Relaxed structures: Fm-3m Pd(100) on Fm-3m ScS(100)

9 cells of Pd(100) on 5 of ScS(100), with [01-1] along [01-3]; the film is strained by −0.4% and −0.4% in the plane and +0.8% along its normal. The learned potential PET-MAD placed the film on the substrate, for up to three pairs of terminations. DFT then relaxed up to 6 Å on each side of the interface, with the rest of the substrate held and the rest of the film rigid, and the same atoms of each slab alone.

The interface (Pd54S25Sc25), relaxed in r2SCAN+rVV10:
104
Lattice="3.6805 7.3609 0 -7.3609 3.6805 0 0 0 35.84" pbc="T T F"
S -1.841 1.835 6.565
S -5.521 5.516 6.565
S -1.84 5.516 6.565
S 1.84 5.516 6.565
S -1.84 9.196 6.565
Sc -3.681 3.675 6.87
Sc 0 3.675 6.87
Sc -3.681 7.355 6.87
Sc 0 7.355 6.87
Sc -3.681 11.036 6.87
Sc -1.839 1.836 9.25
Sc -5.52 5.517 9.25
Sc -1.839 5.517 9.25
Sc 1.841 5.517 9.25
Sc -1.839 9.197 9.25
S -3.682 3.676 9.332
S -0.001 3.676 9.332
S -3.682 7.356 9.332
S -0.001 7.356 9.332
S -3.682 11.037 9.332
Sc 0 0 11.876
S -1.84 1.84 11.876
Sc -3.681 3.68 11.876
Sc 0 3.681 11.876
S -5.521 5.521 11.876
S -1.84 5.521 11.876
S 1.84 5.521 11.876
Sc -3.681 7.361 11.876
Sc 0 7.361 11.876
S -1.84 9.201 11.876
Sc 1.834 5.521 14.406
S -0.004 0.005 14.528
Sc -1.845 1.849 14.47
S -3.689 3.682 14.524
S -0.011 3.678 14.52
Sc -5.533 5.523 14.469
Sc -1.85 5.524 14.462
S -3.684 7.361 14.525
S -0.01 7.368 14.522
Sc -1.846 9.197 14.471
S 1.813 5.521 16.875
S -1.874 1.84 17.041
S -5.507 5.513 17.031
S -1.854 5.508 17.018
S -1.84 9.233 17.042
Sc -3.664 3.704 17.483
Sc -0.021 7.279 17.518
Sc 3.594 7.349 17.49
Sc 0.078 3.67 17.609
Sc -3.705 7.458 17.595
Pd -1.51 2.505 19.44
Pd -1.48 8.609 19.426
Pd -6.332 4.999 19.463
Pd -2.678 6.083 19.506
Pd -0.192 4.954 19.676
Pd -5.117 7.436 19.661
Pd 1.007 7.384 19.69
Pd -3.913 9.87 19.651
Pd -3.943 3.695 19.797
Pd -0.819 0.697 21.577
Pd -3.306 1.849 21.621
Pd -5.784 3.101 21.618
Pd 0.37 3.079 21.586
Pd -2.047 4.311 21.621
Pd -4.524 5.583 21.619
Pd -0.878 6.8 21.593
Pd -3.258 7.997 21.581
Pd 1.623 5.561 21.651
Pd -1.461 2.482 23.584
Pd -3.915 3.715 23.573
Pd -0.231 4.943 23.575
Pd -6.359 4.953 23.58
Pd -2.679 6.163 23.58
Pd -5.134 7.401 23.577
Pd 0.997 7.398 23.576
Pd -1.466 8.628 23.585
Pd -3.913 9.856 23.578
Pd -0.845 0.65 25.537
Pd -3.298 1.877 25.537
Pd -5.752 3.104 25.537
Pd 0.382 3.104 25.537
Pd -2.071 4.331 25.537
Pd -4.525 5.558 25.537
Pd 1.609 5.558 25.537
Pd -0.845 6.784 25.537
Pd -3.298 8.011 25.537
Pd -1.458 2.49 27.483
Pd -3.912 3.716 27.483
Pd -6.365 4.943 27.483
Pd -0.231 4.943 27.483
Pd -2.685 6.17 27.483
Pd -5.138 7.397 27.483
Pd 0.996 7.397 27.483
Pd -1.458 8.624 27.483
Pd -3.912 9.851 27.483
Pd -0.844 0.649 29.416
Pd -3.298 1.876 29.416
Pd -5.751 3.102 29.416
Pd 0.383 3.102 29.416
Pd -2.071 4.329 29.416
Pd -4.524 5.556 29.416
Pd 1.61 5.556 29.416
Pd -0.844 6.783 29.416
Pd -3.298 8.01 29.416

The strained slab of Fm-3m Pd(100) alone (Pd54), relaxed in r2SCAN+rVV10:
54
Lattice="3.6805 7.3609 0 -7.3609 3.6805 0 0 0 23.04" pbc="T T F"
Pd -1.474 2.493 6.669
Pd -3.928 3.719 6.669
Pd -6.382 4.943 6.669
Pd -0.246 4.946 6.669
Pd -2.699 6.174 6.668
Pd -5.155 7.397 6.668
Pd 0.98 7.4 6.67
Pd -1.473 8.63 6.668
Pd -3.93 9.852 6.67
Pd -0.863 0.652 8.603
Pd -3.316 1.879 8.604
Pd -5.77 3.104 8.604
Pd 0.365 3.104 8.603
Pd -2.087 4.332 8.602
Pd -4.543 5.558 8.602
Pd 1.59 5.558 8.603
Pd -0.862 6.787 8.602
Pd -3.316 8.011 8.601
Pd -1.477 2.492 10.549
Pd -3.93 3.72 10.549
Pd -6.385 4.943 10.549
Pd -0.25 4.945 10.55
Pd -2.703 6.172 10.548
Pd -5.157 7.397 10.549
Pd 0.976 7.398 10.549
Pd -1.478 8.624 10.55
Pd -3.932 9.85 10.548
Pd -0.864 0.65 12.493
Pd -3.318 1.877 12.493
Pd -5.771 3.104 12.493
Pd 0.363 3.104 12.493
Pd -2.091 4.331 12.493
Pd -4.545 5.558 12.493
Pd 1.589 5.558 12.493
Pd -0.864 6.784 12.493
Pd -3.318 8.011 12.493
Pd -1.478 2.49 14.439
Pd -3.931 3.716 14.439
Pd -6.385 4.943 14.439
Pd -0.251 4.943 14.439
Pd -2.704 6.17 14.439
Pd -5.158 7.397 14.439
Pd 0.976 7.397 14.439
Pd -1.478 8.624 14.439
Pd -3.931 9.851 14.439
Pd -0.864 0.649 16.372
Pd -3.317 1.876 16.372
Pd -5.771 3.102 16.372
Pd 0.363 3.102 16.372
Pd -2.09 4.329 16.372
Pd -4.544 5.556 16.372
Pd 1.59 5.556 16.372
Pd -0.864 6.783 16.372
Pd -3.317 8.01 16.372
